Relaxed structures from a DFT study of interstitial Pt inside the layer in free-standing monolayer 1T-PtSe2

They can include metastable forms and reference structures, such as a clean host or a free molecule. Learned potentials proposed many of the starting structures, and made any amorphous part.

A slab (Pt26Se50, charge +2), relaxed in r2SCAN+rVV10:
76
Lattice="18.4222 0 0 -9.2111 15.9541 0 0 0 19" pbc="T T F"
Se 16.096 1.346 7.424
Se 12.853 1.047 8.034
Se 14.732 4.302 8.035
Se 1.86 0.998 8.127
Se 0.065 4.227 8.066
Se 11.009 4.282 8.109
Se -1.83 7.457 8.15
Se 1.84 13.812 8.147
Se 5.584 13.786 8.063
Se 9.279 13.845 8.128
Se 9.174 1.043 8.17
Se 3.652 4.209 8.204
Se 7.321 4.236 8.186
Se 1.844 7.443 8.172
Se 5.512 7.455 8.184
Se 9.204 7.498 8.186
Se 12.896 7.49 8.172
Se 0.002 10.636 8.2
Se 3.688 10.636 8.17
Se 7.394 10.688 8.203
Se 5.397 1.001 8.3
Se -3.682 10.677 8.254
Se 11.045 10.781 8.301
Se -1.876 13.806 8.253
Pt 17.951 0.273 8.351
Se -5.554 13.844 8.383
Pt 14.817 0.029 9.252
Pt 16.595 3.111 9.254
Pt 11.075 0.005 9.445
Pt 12.893 3.193 9.357
Pt 14.745 6.363 9.447
Pt 3.722 12.78 9.448
Pt 1.808 3.127 9.501
Pt 5.494 3.173 9.549
Pt 9.198 3.192 9.474
Pt 0.005 6.343 9.45
Pt 3.677 6.364 9.5
Pt 7.361 6.388 9.495
Pt 11.047 6.394 9.475
Pt -1.831 9.559 9.522
Pt 1.855 9.566 9.503
Pt 5.539 9.59 9.499
Pt 9.211 9.611 9.549
Pt 0.018 12.762 9.52
Pt 7.408 12.827 9.5
Pt -1.858 15.949 9.548
Pt -5.529 9.591 9.55
Pt -3.677 12.76 9.638
Pt -7.379 12.843 9.744
Pt -5.6 15.925 9.744
Se 14.768 2.11 10.613
Se 11.092 2.147 10.741
Se -1.829 5.173 10.698
Se 12.898 5.276 10.742
Se 3.818 14.954 10.695
Pt -8.739 15.685 10.672
Se 7.377 2.141 10.847
Se 1.823 5.266 10.797
Se 5.529 5.317 10.828
Se 9.214 5.317 10.797
Se -3.68 8.464 10.825
Se 0.011 8.457 10.812
Se 3.704 8.499 10.815
Se 7.372 8.51 10.828
Se 11.047 8.496 10.848
Se 1.895 11.719 10.81
Se 5.562 11.745 10.796
Se 0.042 14.912 10.823
Se -0.064 2.113 10.877
Se 3.633 2.167 10.935
Se -1.793 11.673 10.886
Se 9.152 11.727 10.935
Se 7.352 14.957 10.874
Se -5.515 11.651 10.961
Se -3.636 14.907 10.96
Se -6.876 14.606 11.576

A slab (Pt26Se50, charge +2), relaxed in r2SCAN+rVV10:
76
Lattice="18.4222 0 0 -9.2111 15.9541 0 0 0 19" pbc="T T F"
Se 16.33 1.48 7.856
Se 9.44 13.4 7.866
Se 5.596 13.861 8.018
Se 12.849 1.093 8.091
Se 10.986 4.244 8.107
Se 14.684 4.351 8.104
Se 9.17 7.39 8.107
Se 12.886 7.44 8.131
Se 11.108 10.541 8.107
Se 3.703 10.648 8.145
Se 7.371 10.579 8.095
Se 1.862 13.836 8.145
Se 9.171 1.034 8.172
Se 7.266 4.194 8.191
Se -0.006 4.335 8.245
Se 5.484 7.426 8.17
Se -1.825 7.485 8.221
Se 1.831 7.471 8.22
Se -3.645 10.634 8.223
Se 0.027 10.653 8.213
Se -1.829 13.806 8.224
Pt 8.694 15.657 8.169
Se 5.412 1.015 8.275
Se 3.592 4.185 8.267
Se -5.467 13.785 8.256
Se 1.563 0.905 8.654
Pt 14.766 0.117 9.322
Pt 7.482 12.723 9.332
Pt 12.848 3.225 9.414
Pt 11.022 6.362 9.44
Pt 9.217 9.511 9.417
Pt 3.754 12.803 9.42
Pt 11.071 0.017 9.461
Pt 9.165 3.175 9.472
Pt -1.922 3.336 9.495
Pt 7.333 6.348 9.471
Pt -3.709 6.428 9.497
Pt 3.664 6.378 9.534
Pt -5.5 9.527 9.499
Pt 1.88 9.608 9.525
Pt 5.55 9.578 9.463
Pt -7.287 12.62 9.503
Pt 0.048 12.78 9.526
Pt -1.858 15.938 9.538
Pt 5.459 3.152 9.578
Pt -0.003 6.444 9.58
Pt -1.809 9.593 9.557
Pt -3.635 12.73 9.585
Pt 1.732 3.233 9.664
Pt -5.553 15.838 9.679
Se 7.652 15.051 10.347
Se 14.68 2.171 10.743
Se 5.622 11.771 10.73
Se 3.801 14.94 10.724
Pt 0.521 0.299 10.832
Se 11.043 2.15 10.775
Se 9.186 5.303 10.784
Se 12.858 5.322 10.774
Se 3.729 8.53 10.827
Se 7.382 8.485 10.777
Se 11.039 8.471 10.775
Se 9.218 11.621 10.751
Se 1.947 11.761 10.807
Se 0.042 14.92 10.827
Se 7.351 2.12 10.854
Se 5.511 5.308 10.852
Se -1.895 5.414 10.889
Se 1.842 5.377 10.901
Se -3.673 8.515 10.865
Se 0.043 8.565 10.89
Se -5.471 11.603 10.893
Se -1.773 11.711 10.891
Se -3.635 14.861 10.908
Se 3.617 2.095 10.981
Se -0.226 2.556 11.132
Se -7.116 14.474 11.144

A slab (Pt26Se50, charge +2, net moment 2 μB), relaxed in r2SCAN+rVV10:
76
Lattice="18.4222 0 0 -9.2111 15.9541 0 0 0 19" pbc="T T F"
Se 16.39 1.389 7.876
Se 9.396 13.502 7.876
Se 5.544 13.839 7.908
Se 1.824 1.054 8.004
Se 9.178 1.053 8.037
Se 12.841 1.103 7.988
Se 11.03 4.264 8.033
Se 5.5 7.424 8.036
Se 9.207 7.422 8.032
Se 3.682 10.626 8.016
Se 7.374 10.571 7.987
Se 1.831 13.833 8.016
Se 5.458 1.02 8.095
Se 3.612 4.22 8.093
Se 7.318 4.226 8.053
Se 14.746 4.298 8.079
Se -1.832 7.459 8.134
Se 1.816 7.451 8.096
Se 12.906 7.453 8.085
Se -3.669 10.641 8.134
Se 0 10.638 8.09
Se 11.093 10.623 8.079
Se -1.852 13.805 8.097
Se -0.019 4.294 8.162
Se -5.503 13.794 8.163
Pt 8.939 15.798 8.41
Pt 14.728 0.059 9.23
Pt 7.414 12.727 9.23
Pt 11.051 0.009 9.342
Pt 5.532 9.568 9.341
Pt 3.714 12.782 9.297
Pt 5.485 3.168 9.395
Pt 9.183 3.189 9.355
Pt 12.871 3.206 9.356
Pt -3.692 6.4 9.436
Pt 3.673 6.381 9.394
Pt 7.352 6.361 9.354
Pt 11.042 6.377 9.379
Pt 9.21 9.546 9.355
Pt -5.516 9.559 9.436
Pt 1.859 9.591 9.396
Pt 0.023 12.771 9.396
Pt -1.85 15.947 9.395
Pt 1.804 3.239 9.501
Pt -1.875 3.251 9.491
Pt -0.002 6.419 9.479
Pt -1.825 9.584 9.451
Pt -7.335 12.707 9.49
Pt -3.655 12.746 9.479
Pt -5.505 15.899 9.502
Se 7.549 14.996 10.269
Pt 1.28 0.743 10.53
Se 5.568 11.74 10.607
Se 3.74 14.908 10.607
Se 7.345 2.13 10.705
Se 11.034 2.137 10.669
Se 14.677 2.108 10.692
Se 5.516 5.298 10.704
Se 9.193 5.309 10.69
Se 12.871 5.312 10.72
Se 3.71 8.519 10.7
Se 7.366 8.489 10.668
Se 11.034 8.493 10.72
Se 1.906 11.738 10.684
Se 9.163 11.658 10.691
Se 0.02 14.91 10.701
Se -1.861 5.393 10.834
Se 1.864 5.371 10.787
Se -3.678 8.514 10.781
Se 0.032 8.553 10.773
Se -5.473 11.649 10.834
Se -1.79 11.708 10.773
Se -3.629 14.885 10.788
Se 3.626 2.096 10.871
Se -0.112 2.586 11.124
Se -7.034 14.567 11.123

A slab (Pt26Se50), relaxed in r2SCAN+rVV10:
76
Lattice="18.4222 0 0 -9.2111 15.9541 0 0 0 19" pbc="T T F"
Se 16.407 1.424 7.929
Se 9.439 13.491 7.928
Se 1.795 1.034 8.085
Se 12.917 1.076 8.15
Se 14.668 4.34 8.124
Se 12.871 7.428 8.144
Se 11.094 10.529 8.124
Se 5.641 13.89 8.134
Pt 8.941 15.794 8.135
Se 5.428 1.012 8.227
Se 9.188 1.042 8.183
Se 3.595 4.194 8.225
Se 7.288 4.206 8.202
Se 10.998 4.237 8.151
Se -0.033 4.303 8.204
Se 5.499 7.434 8.183
Se 9.17 7.402 8.151
Se -1.836 7.474 8.199
Se 1.841 7.459 8.193
Se -3.655 10.625 8.199
Se 7.392 10.645 8.15
Se 0.033 10.653 8.185
Se 3.725 10.663 8.158
Se -5.5 13.772 8.206
Se -1.83 13.817 8.193
Se 1.888 13.845 8.157
Pt 14.852 0.081 9.443
Pt 7.498 12.819 9.443
Pt 11.085 0.014 9.483
Pt 5.446 3.143 9.545
Pt 9.168 3.171 9.5
Pt 12.867 3.212 9.462
Pt -1.918 3.325 9.499
Pt -3.708 6.425 9.499
Pt -0.002 6.419 9.535
Pt 3.658 6.363 9.515
Pt 7.332 6.351 9.499
Pt 11.023 6.362 9.472
Pt -5.499 9.527 9.498
Pt 9.217 9.534 9.462
Pt -1.808 9.59 9.525
Pt 1.883 9.601 9.499
Pt 5.557 9.59 9.483
Pt -7.288 12.625 9.499
Pt -3.652 12.74 9.536
Pt 0.047 12.782 9.499
Pt 3.768 12.81 9.454
Pt -1.871 15.938 9.515
Pt 1.717 3.135 9.555
Pt -5.638 15.871 9.558
Se 7.327 2.107 10.841
Se 11.045 2.136 10.805
Se 14.715 2.181 10.793
Se 1.823 5.308 10.848
Se 5.49 5.289 10.84
Se 9.183 5.299 10.813
Se 12.87 5.327 10.799
Se 0.045 8.55 10.847
Se 3.716 8.519 10.815
Se 7.374 8.494 10.805
Se 11.051 8.478 10.799
Se 9.248 11.649 10.793
Se -1.783 11.715 10.847
Se 1.927 11.747 10.797
Se 5.621 11.759 10.773
Se -3.701 14.875 10.849
Se 0.026 14.91 10.815
Se 3.785 14.94 10.772
Pt 0.276 0.154 10.861
Se 3.574 2.063 10.865
Se -1.879 5.423 10.873
Se -3.656 8.523 10.854
Se -5.452 11.611 10.873
Se 7.42 14.919 10.914
Se -0.223 2.457 11.067
Se -7.191 14.524 11.072

A slab (Pt26Se50, net moment 2 μB), relaxed in r2SCAN+rVV10:
76
Lattice="18.4222 0 0 -9.2111 15.9541 0 0 0 19" pbc="T T F"
Se 16.381 1.387 7.964
Se 9.39 13.493 7.97
Se 1.89 1.09 8.083
Se 12.908 1.082 8.149
Se 14.67 4.33 8.128
Se 12.872 7.432 8.145
Se 11.085 10.542 8.131
Se 5.617 13.878 8.148
Se 5.456 1.029 8.211
Se 9.191 1.051 8.178
Se 3.622 4.214 8.207
Se 7.306 4.218 8.193
Se 11.006 4.242 8.153
Se -0.03 4.303 8.189
Se 5.506 7.437 8.177
Se 9.177 7.41 8.153
Se -1.839 7.472 8.189
Se 1.842 7.459 8.186
Se -3.66 10.627 8.19
Se 7.39 10.638 8.151
Se 0.026 10.652 8.178
Se 3.717 10.658 8.159
Se -5.503 13.779 8.195
Se -1.832 13.822 8.188
Se 1.877 13.844 8.158
Pt 9.002 15.834 8.188
Pt 11.077 0.013 9.484
Pt 14.814 0.061 9.463
Pt 1.754 3.16 9.53
Pt 5.467 3.157 9.532
Pt 9.176 3.177 9.498
Pt 12.869 3.212 9.467
Pt -1.916 3.323 9.495
Pt -3.706 6.422 9.496
Pt -0.003 6.418 9.525
Pt 3.664 6.37 9.51
Pt 7.339 6.359 9.498
Pt 11.027 6.366 9.475
Pt -5.503 9.534 9.497
Pt 9.216 9.538 9.468
Pt -1.814 9.59 9.517
Pt 1.874 9.598 9.496
Pt 5.549 9.587 9.485
Pt -7.293 12.632 9.501
Pt -3.656 12.744 9.527
Pt 0.037 12.78 9.496
Pt 3.746 12.8 9.463
Pt 7.459 12.797 9.468
Pt -5.601 15.895 9.537
Pt -1.864 15.943 9.512
Pt 0.213 0.12 10.809
Se 3.597 2.081 10.85
Se 7.336 2.113 10.837
Se 11.045 2.135 10.807
Se 14.715 2.179 10.802
Se 1.823 5.32 10.844
Se 5.497 5.298 10.835
Se 9.187 5.305 10.815
Se 12.874 5.33 10.803
Se -3.659 8.523 10.847
Se 0.036 8.546 10.84
Se 3.707 8.521 10.817
Se 7.371 8.497 10.807
Se 11.053 8.483 10.803
Se -1.793 11.713 10.841
Se 1.907 11.738 10.801
Se 5.59 11.743 10.788
Se 9.243 11.652 10.807
Se -3.693 14.873 10.848
Se 0.022 14.905 10.818
Se 3.755 14.927 10.786
Se -1.871 5.415 10.863
Se -5.456 11.625 10.866
Se 7.325 14.867 10.913
Se -0.178 2.461 11.027
Se -7.168 14.566 11.036

A slab (Pt26Se50, net moment 4 μB), relaxed in r2SCAN+rVV10:
76
Lattice="18.4222 0 0 -9.2111 15.9541 0 0 0 19" pbc="T T F"
Se 2.007 1.156 8.05
Se 16.349 1.268 7.979
Se 9.275 13.53 7.98
Se 12.883 1.073 8.149
Se 14.697 4.287 8.123
Se 12.881 7.438 8.138
Se 11.061 10.586 8.125
Se 5.51 1.056 8.198
Se 9.202 1.06 8.175
Se 3.669 4.243 8.198
Se 7.339 4.238 8.186
Se 11.026 4.248 8.153
Se -0.004 4.275 8.18
Se 5.519 7.44 8.176
Se 9.192 7.427 8.154
Se -1.837 7.456 8.169
Se 1.845 7.452 8.183
Se -3.672 10.636 8.17
Se 0.013 10.643 8.175
Se 3.696 10.644 8.171
Se 7.371 10.623 8.151
Se -5.509 13.813 8.182
Se -1.835 13.826 8.184
Se 1.855 13.833 8.171
Se 5.561 13.848 8.161
Pt 9.14 15.914 8.205
Pt 11.06 0.004 9.494
Pt 14.757 0.03 9.471
Pt -1.874 3.244 9.482
Pt 1.809 3.195 9.53
Pt 5.505 3.179 9.524
Pt 9.197 3.186 9.498
Pt 12.881 3.2 9.469
Pt -3.695 6.397 9.476
Pt -0.001 6.399 9.509
Pt 3.679 6.383 9.51
Pt 7.357 6.372 9.498
Pt 11.041 6.375 9.474
Pt -5.519 9.556 9.477
Pt -1.832 9.578 9.499
Pt 1.855 9.584 9.501
Pt 5.534 9.577 9.495
Pt 9.211 9.557 9.47
Pt -7.337 12.71 9.484
Pt -3.669 12.753 9.512
Pt 0.016 12.768 9.502
Pt 3.709 12.778 9.487
Pt 7.405 12.767 9.472
Pt -5.538 15.923 9.532
Pt -1.843 15.949 9.511
Pt 0.136 0.077 10.85
Se 3.648 2.107 10.849
Se 7.362 2.121 10.837
Se 11.054 2.133 10.812
Se 14.727 2.152 10.8
Se 1.834 5.336 10.843
Se 5.517 5.315 10.836
Se 9.206 5.316 10.816
Se 12.888 5.324 10.795
Se -1.863 5.366 10.831
Se -3.678 8.512 10.818
Se 0.01 8.525 10.83
Se 3.692 8.518 10.829
Se 7.374 8.507 10.813
Se 11.054 8.5 10.796
Se -5.495 11.657 10.833
Se -1.822 11.699 10.831
Se 1.87 11.715 10.818
Se 5.552 11.717 10.809
Se 9.227 11.679 10.801
Se -3.67 14.874 10.845
Se 0.012 14.892 10.829
Se 3.711 14.904 10.809
Se 7.252 14.825 10.936
Se -0.088 2.455 11.017
Se -7.125 14.649 11.021

A slab (Pt26Se50, charge +1, net moment 1 μB), relaxed in r2SCAN+rVV10:
76
Lattice="18.4222 0 0 -9.2111 15.9541 0 0 0 19" pbc="T T F"
Se 16.406 1.43 7.954
Se 9.438 13.492 7.958
Se 1.82 1.052 8.089
Se 11 4.236 8.139
Se 14.667 4.345 8.122
Se 9.169 7.407 8.139
Se 12.875 7.434 8.141
Se 11.095 10.529 8.122
Se 5.63 13.884 8.14
Se 5.431 1.012 8.219
Se 9.189 1.037 8.181
Se 12.92 1.075 8.153
Se 3.595 4.201 8.216
Se 7.288 4.207 8.187
Se -0.037 4.318 8.195
Se 5.493 7.441 8.18
Se -1.835 7.483 8.205
Se 1.837 7.468 8.198
Se -3.65 10.626 8.205
Se 0.032 10.656 8.2
Se 3.718 10.667 8.167
Se 7.39 10.651 8.154
Se -5.493 13.766 8.199
Se -1.827 13.813 8.198
Se 1.885 13.842 8.167
Pt 8.954 15.806 8.216
Pt 11.082 0.017 9.486
Pt 14.835 0.081 9.451
Pt 5.452 3.148 9.532
Pt 1.727 3.153 9.543
Pt 9.167 3.172 9.488
Pt 12.862 3.217 9.458
Pt -1.928 3.345 9.499
Pt -3.71 6.429 9.5
Pt -0.003 6.427 9.541
Pt 3.658 6.367 9.513
Pt 7.331 6.353 9.487
Pt 11.021 6.363 9.461
Pt -5.499 9.527 9.5
Pt 9.216 9.529 9.459
Pt -1.808 9.593 9.538
Pt 1.882 9.603 9.512
Pt 5.555 9.589 9.486
Pt -7.281 12.611 9.5
Pt -3.649 12.74 9.541
Pt 0.046 12.784 9.512
Pt 3.761 12.808 9.468
Pt 7.486 12.804 9.456
Pt -5.622 15.875 9.548
Pt -1.87 15.939 9.514
Pt 0.26 0.149 10.784
Se 7.327 2.115 10.833
Se 11.04 2.143 10.801
Se 14.706 2.19 10.801
Se 1.823 5.305 10.845
Se 5.495 5.29 10.832
Se 9.181 5.301 10.8
Se 12.863 5.33 10.795
Se 3.72 8.515 10.819
Se 7.376 8.489 10.802
Se 11.048 8.474 10.795
Se 9.25 11.638 10.804
Se 1.925 11.749 10.813
Se 5.618 11.756 10.783
Se -3.707 14.882 10.847
Se 0.023 14.92 10.819
Se 3.782 14.943 10.781
Se 3.582 2.072 10.858
Se -1.881 5.427 10.877
Se -3.662 8.522 10.858
Se 0.044 8.549 10.861
Se -5.453 11.611 10.878
Se -1.787 11.72 10.86
Se 7.393 14.904 10.91
Se -0.224 2.464 11.04
Se -7.192 14.525 11.046

A slab (Pt26Se50, charge +1, net moment 1 μB), relaxed in r2SCAN+rVV10:
76
Lattice="18.4222 0 0 -9.2111 15.9541 0 0 0 19" pbc="T T F"
Se 16.309 1.456 7.873
Se 9.415 13.396 7.874
Se 5.556 13.843 8.004
Se 12.817 1.106 8.077
Se 10.989 4.256 8.117
Se 14.685 4.345 8.11
Se 9.18 7.388 8.117
Se 12.885 7.439 8.137
Se 7.366 10.547 8.077
Se 11.105 10.545 8.11
Se 3.693 10.631 8.13
Se 1.843 13.836 8.13
Se 9.171 1.051 8.169
Se 7.29 4.208 8.197
Se 5.496 7.416 8.169
Se -1.828 7.473 8.213
Se 1.836 7.459 8.217
Se -3.653 10.634 8.213
Se 0.018 10.646 8.196
Se -1.833 13.814 8.217
Pt 8.684 15.649 8.163
Se 5.445 1.037 8.284
Se 3.622 4.197 8.283
Se 0.011 4.322 8.264
Se -5.463 13.803 8.265
Se 1.615 0.932 8.729
Pt 14.721 0.095 9.309
Pt 7.442 12.701 9.31
Pt 12.849 3.222 9.42
Pt 9.215 9.516 9.42
Pt 3.728 12.788 9.405
Pt 11.057 0.013 9.455
Pt 9.175 3.181 9.484
Pt -1.916 3.321 9.499
Pt -3.707 6.424 9.499
Pt 3.674 6.386 9.54
Pt 7.343 6.355 9.484
Pt 11.029 6.367 9.454
Pt -5.501 9.532 9.499
Pt -1.815 9.588 9.543
Pt 1.871 9.6 9.512
Pt 5.54 9.569 9.455
Pt -7.292 12.634 9.5
Pt 0.038 12.774 9.512
Pt -1.843 15.943 9.54
Pt 5.486 3.167 9.59
Pt -0.001 6.439 9.577
Pt -3.635 12.733 9.577
Pt 1.772 3.254 9.686
Pt -5.507 15.861 9.688
Se 7.599 15.023 10.264
Se 14.677 2.152 10.733
Se 9.202 11.633 10.734
Se 5.592 11.758 10.712
Se 3.768 14.918 10.711
Pt 0.537 0.309 10.836
Se 11.047 2.14 10.778
Se 9.195 5.309 10.8
Se 12.867 5.322 10.785
Se 3.718 8.538 10.826
Se 7.377 8.496 10.778
Se 11.042 8.482 10.785
Se 1.925 11.747 10.798
Se 0.042 14.904 10.826
Se 7.371 2.119 10.865
Se 5.521 5.324 10.865
Se -1.891 5.411 10.887
Se 1.849 5.408 10.918
Se -3.671 8.516 10.86
Se 0.034 8.567 10.88
Se -5.47 11.61 10.887
Se -1.774 11.7 10.879
Se -3.603 14.851 10.919
Se 3.658 2.112 10.992
Se -0.199 2.561 11.125
Se -7.093 14.5 11.127

A slab (Pt26Se50, charge +2), relaxed in HSE06:
76
Lattice="18.4601 0 0 -9.23 15.9869 0 0 0 19" pbc="T T F"
Se 16.113 1.355 7.422
Se 1.84 0.997 8.144
Se 12.889 1.042 8.056
Se 0.063 4.239 8.088
Se 11.033 4.288 8.121
Se 14.772 4.304 8.055
Se 5.589 13.813 8.088
Se 9.286 13.897 8.143
Se 9.193 1.039 8.192
Se 3.654 4.218 8.222
Se 7.334 4.244 8.198
Se -1.833 7.474 8.177
Se 1.844 7.462 8.197
Se 5.519 7.472 8.201
Se 9.222 7.515 8.197
Se 12.927 7.506 8.191
Se -0.002 10.659 8.233
Se 3.69 10.659 8.197
Se 7.404 10.715 8.221
Se 1.84 13.838 8.178
Se 5.397 1.001 8.318
Se -3.69 10.703 8.282
Se 11.063 10.813 8.317
Se -1.884 13.832 8.282
Pt 17.96 0.29 8.374
Se -5.566 13.873 8.407
Pt 14.846 0.031 9.25
Pt 16.626 3.115 9.249
Pt 12.919 3.199 9.349
Pt 11.098 0.005 9.447
Pt 14.775 6.374 9.446
Pt 1.811 3.135 9.499
Pt 5.504 3.182 9.542
Pt 9.216 3.198 9.464
Pt 0.004 6.357 9.454
Pt 3.683 6.379 9.498
Pt 7.375 6.401 9.484
Pt 11.069 6.407 9.464
Pt -5.545 9.613 9.547
Pt -1.838 9.58 9.53
Pt 1.856 9.587 9.51
Pt 5.548 9.609 9.498
Pt 9.226 9.631 9.541
Pt 0.015 12.789 9.53
Pt 3.727 12.805 9.454
Pt 7.42 12.853 9.498
Pt -1.867 15.983 9.548
Pt -3.689 12.788 9.645
Pt -7.396 12.872 9.745
Pt -5.615 15.957 9.747
Se 14.797 2.116 10.589
Pt -8.729 15.699 10.641
Se 11.114 2.156 10.713
Se -1.832 5.175 10.677
Se 12.921 5.285 10.712
Se 3.832 14.987 10.678
Se 7.391 2.149 10.818
Se 1.827 5.274 10.774
Se 5.541 5.329 10.798
Se 9.232 5.328 10.762
Se -3.697 8.481 10.802
Se 0.008 8.473 10.797
Se 3.712 8.516 10.794
Se 7.387 8.525 10.798
Se 11.064 8.513 10.817
Se 1.896 11.744 10.797
Se 5.577 11.769 10.774
Se 0.037 14.949 10.803
Se -0.056 2.093 10.854
Se 3.642 2.175 10.909
Se -5.541 11.683 10.939
Se -1.803 11.699 10.873
Se 9.168 11.747 10.908
Se -3.658 14.945 10.94
Se 7.391 14.99 10.855
Se -6.878 14.629 11.578

A slab (Pt26Se50, charge +2), relaxed in HSE06:
76
Lattice="18.4601 0 0 -9.23 15.9869 0 0 0 19" pbc="T T F"
Se 16.355 1.477 7.873
Se 9.455 13.427 7.881
Se 5.594 13.885 8.042
Se 12.877 1.095 8.113
Se 11.009 4.254 8.125
Se 14.718 4.355 8.128
Se 9.19 7.407 8.125
Se 7.388 10.604 8.116
Se 11.131 10.57 8.131
Se 9.191 1.035 8.194
Se 7.284 4.205 8.207
Se 5.494 7.443 8.192
Se -1.829 7.499 8.247
Se 1.832 7.485 8.246
Se 12.915 7.457 8.155
Se -3.651 10.656 8.249
Se 0.025 10.673 8.242
Se 3.706 10.668 8.171
Se -1.833 13.831 8.249
Se 1.862 13.862 8.171
Pt 8.703 15.685 8.165
Se 5.427 1.016 8.296
Se 3.597 4.194 8.291
Se -0.004 4.34 8.273
Se -5.475 13.815 8.281
Se 1.56 0.901 8.684
Pt 14.789 0.115 9.319
Pt 7.493 12.748 9.324
Pt 12.873 3.232 9.413
Pt 11.045 6.376 9.438
Pt 9.236 9.532 9.415
Pt 3.757 12.827 9.425
Pt 11.091 0.017 9.462
Pt 9.185 3.182 9.469
Pt -1.926 3.338 9.497
Pt -3.717 6.439 9.5
Pt 3.671 6.391 9.535
Pt 7.349 6.362 9.469
Pt -5.512 9.548 9.501
Pt 1.882 9.625 9.53
Pt 5.56 9.596 9.463
Pt -7.303 12.649 9.503
Pt 0.046 12.805 9.531
Pt -1.861 15.97 9.539
Pt 5.474 3.161 9.575
Pt -0.005 6.455 9.584
Pt -1.814 9.611 9.563
Pt -3.642 12.755 9.588
Pt 1.737 3.239 9.672
Pt -5.558 15.872 9.681
Se 7.669 15.085 10.316
Se 14.706 2.173 10.721
Se 9.234 11.647 10.725
Se 5.635 11.794 10.707
Se 3.804 14.971 10.705
Pt 0.527 0.304 10.835
Se 7.369 2.126 10.829
Se 11.064 2.156 10.752
Se 5.525 5.319 10.827
Se 9.206 5.315 10.758
Se 12.882 5.332 10.752
Se -3.683 8.531 10.846
Se 3.738 8.545 10.806
Se 7.399 8.502 10.752
Se 11.06 8.489 10.753
Se 1.947 11.782 10.793
Se 0.04 14.952 10.807
Se -1.899 5.417 10.869
Se 1.844 5.383 10.882
Se 0.042 8.58 10.874
Se -5.488 11.632 10.873
Se -1.778 11.733 10.876
Se -3.646 14.893 10.888
Se 3.635 2.103 10.956
Se -0.223 2.562 11.117
Se -7.126 14.51 11.127

A slab (Pt26Se50, charge +2, net moment 2 μB), relaxed in HSE06:
76
Lattice="18.4601 0 0 -9.23 15.9869 0 0 0 19" pbc="T T F"
Se 16.409 1.41 7.893
Se 9.426 13.506 7.892
Se 5.544 13.859 7.929
Se 1.831 1.056 8.042
Se 12.859 1.108 8.015
Se 7.389 10.583 8.014
Se 5.468 1.019 8.135
Se 9.193 1.051 8.072
Se 3.616 4.226 8.135
Se 7.338 4.237 8.072
Se 11.056 4.276 8.06
Se 14.777 4.312 8.123
Se 5.507 7.437 8.071
Se 9.231 7.437 8.06
Se 1.818 7.461 8.144
Se 12.942 7.472 8.134
Se 3.683 10.641 8.053
Se 11.123 10.642 8.122
Se -0.003 10.656 8.141
Se -1.86 13.831 8.144
Se 1.827 13.856 8.053
Se -0.021 4.297 8.208
Se -1.831 7.473 8.192
Se -3.674 10.665 8.192
Se -5.519 13.821 8.208
Pt 8.914 15.805 8.35
Pt 14.75 0.059 9.225
Pt 7.426 12.744 9.225
Pt 3.716 12.804 9.306
Pt 11.07 0.008 9.352
Pt 5.511 3.182 9.404
Pt 9.208 3.196 9.36
Pt 12.894 3.214 9.365
Pt 3.683 6.39 9.414
Pt 7.372 6.377 9.36
Pt 11.068 6.39 9.39
Pt 1.862 9.606 9.419
Pt 5.542 9.583 9.352
Pt 9.23 9.56 9.365
Pt 0.02 12.796 9.42
Pt -1.855 15.981 9.415
Pt 1.808 3.226 9.522
Pt 16.57 3.263 9.506
Pt -3.698 6.414 9.468
Pt 0.001 6.425 9.509
Pt -5.524 9.578 9.468
Pt -1.829 9.602 9.486
Pt 11.11 12.719 9.506
Pt -3.666 12.776 9.509
Pt -5.532 15.94 9.522
Se 7.564 15.025 10.208
Pt 1.237 0.714 10.509
Se 5.581 11.764 10.589
Se 3.748 14.938 10.589
Se 7.372 2.143 10.691
Se 11.057 2.141 10.656
Se 14.7 2.106 10.676
Se 5.542 5.314 10.691
Se 9.214 5.32 10.671
Se 12.893 5.32 10.716
Se 3.72 8.532 10.696
Se 7.382 8.506 10.655
Se 11.053 8.506 10.716
Se 9.173 11.677 10.676
Se 1.911 11.761 10.682
Se 0.019 14.943 10.697
Se 3.681 2.126 10.831
Se -1.861 5.392 10.844
Se 1.871 5.363 10.787
Se -3.686 8.53 10.793
Se 0.035 8.563 10.781
Se -5.491 11.679 10.844
Se -1.796 11.735 10.782
Se -3.65 14.926 10.788
Se -0.111 2.575 11.108
Se -7.057 14.603 11.108
